Relaxed point defects in IrMg2O4 (Imma)

Each is one defect in a periodic cell, named by the atoms that it adds and removes. Nearby atoms may have rearranged, and its site needn't be the most stable one. Unless it was free, the lattice is the bulk crystal's, which may come from another functional.

One O vacancy (Ir16Mg32O63), relaxed in r2SCAN:
111
Lattice="11.8728 0.0749 0 -5.8972 6.1643 8.3839 5.8972 -6.1643 8.3839" pbc="T T T"
O 5.914 -0.071 1.989
O 11.846 -0.043 1.995
Mg 1.476 -1.533 2.086
Mg 4.44 -1.514 2.093
O 2.945 -0.088 2.184
O 8.878 -0.059 2.188
Mg 0.01 1.557 3.02
Mg 5.947 1.611 3.003
Ir 2.951 -3.078 4.185
O 1.648 -1.547 4.183
O 4.28 -1.501 4.191
O 7.574 -1.513 4.176
O 10.203 -1.465 4.178
Ir 2.971 0.029 4.182
Ir 8.9 0.061 4.181
O 1.66 1.551 4.187
O 4.3 1.603 4.181
O 7.595 1.592 4.182
O 10.234 1.629 4.186
Ir -2.942 3.083 4.196
Mg 5.939 -1.507 5.35
Mg 11.856 -1.468 5.313
O 8.858 -3.145 6.183
O 14.802 -3.126 6.187
O 2.997 0.144 6.184
O 8.928 0.173 6.185
O 2.957 2.993 6.191
O 8.903 3.036 6.19
Mg 4.423 -4.618 6.286
Mg 7.391 -4.588 6.283
Mg 10.359 -4.553 6.299
Mg 13.316 -4.541 6.306
Mg 1.486 1.547 6.305
Mg 4.465 1.582 6.285
Mg 7.432 1.599 6.286
Mg 10.399 1.597 6.299
O 5.891 -3.176 6.385
O 11.841 -3.101 6.376
O 0.022 0.089 6.378
O 5.965 0.162 6.385
O -0.018 2.969 6.387
O 5.933 3.016 6.385
Mg 2.999 -1.529 7.193
Mg 8.952 -1.488 7.218
Mg -2.942 4.643 7.21
Mg 2.974 4.672 7.22
Ir 5.896 -6.156 8.382
Ir 11.815 -6.096 8.381
O 4.594 -4.621 8.391
O 7.229 -4.585 8.389
O 13.14 -4.612 8.388
O 10.525 -4.469 8.388
Ir 5.931 -3.055 8.383
Ir 11.812 -2.877 8.371
O 4.621 -1.528 8.38
O 7.28 -1.484 8.375
O 13.189 -1.474 8.367
Ir 11.825 -0.061 8.371
Ir 5.952 0.041 8.382
O -1.312 1.47 8.385
O 1.309 1.59 8.388
O 4.634 1.559 8.39
O 7.268 1.621 8.388
Ir 0.002 3.083 8.381
Ir 5.955 3.143 8.382
O -1.289 4.66 8.368
O 1.334 4.653 8.377
O 4.646 4.673 8.369
O 7.28 4.717 8.372
Mg 8.889 -4.568 9.544
Mg 14.794 -4.555 9.537
Mg 2.963 1.572 9.537
Mg 8.927 1.603 9.544
O 5.953 -2.932 10.381
O 11.868 -2.863 10.382
O 5.923 -0.08 10.38
O 11.858 -0.076 10.381
O 0.027 3.224 10.373
O 5.981 3.27 10.38
Mg 1.487 -1.536 10.517
Mg 4.452 -1.517 10.484
Mg 7.42 -1.496 10.484
Mg 10.409 -1.479 10.532
Mg 1.507 4.665 10.45
Mg 4.476 4.684 10.467
O 2.976 -2.956 10.578
O 8.921 -2.899 10.577
O 2.949 -0.101 10.579
O 8.896 -0.068 10.579
O -2.922 3.209 10.572
O 3.01 3.242 10.569
Mg 0.009 1.541 11.386
Mg 5.944 1.595 11.405
Ir 8.883 -3.038 12.582
O 1.646 -1.55 12.597
O 4.282 -1.503 12.59
O 7.576 -1.511 12.59
O 10.209 -1.462 12.606
Ir 2.974 0.028 12.581
Ir 8.901 0.065 12.583
O 1.658 1.55 12.562
O 4.297 1.604 12.572
O 7.594 1.593 12.57
O 10.234 1.633 12.566
Ir 2.983 3.127 12.563
Mg 5.933 -1.508 13.759
Mg 11.864 -1.469 13.756
O 2.992 0.161 14.577
O 8.921 0.189 14.576
O 0.027 0.135 14.77
O 5.929 0.179 14.77
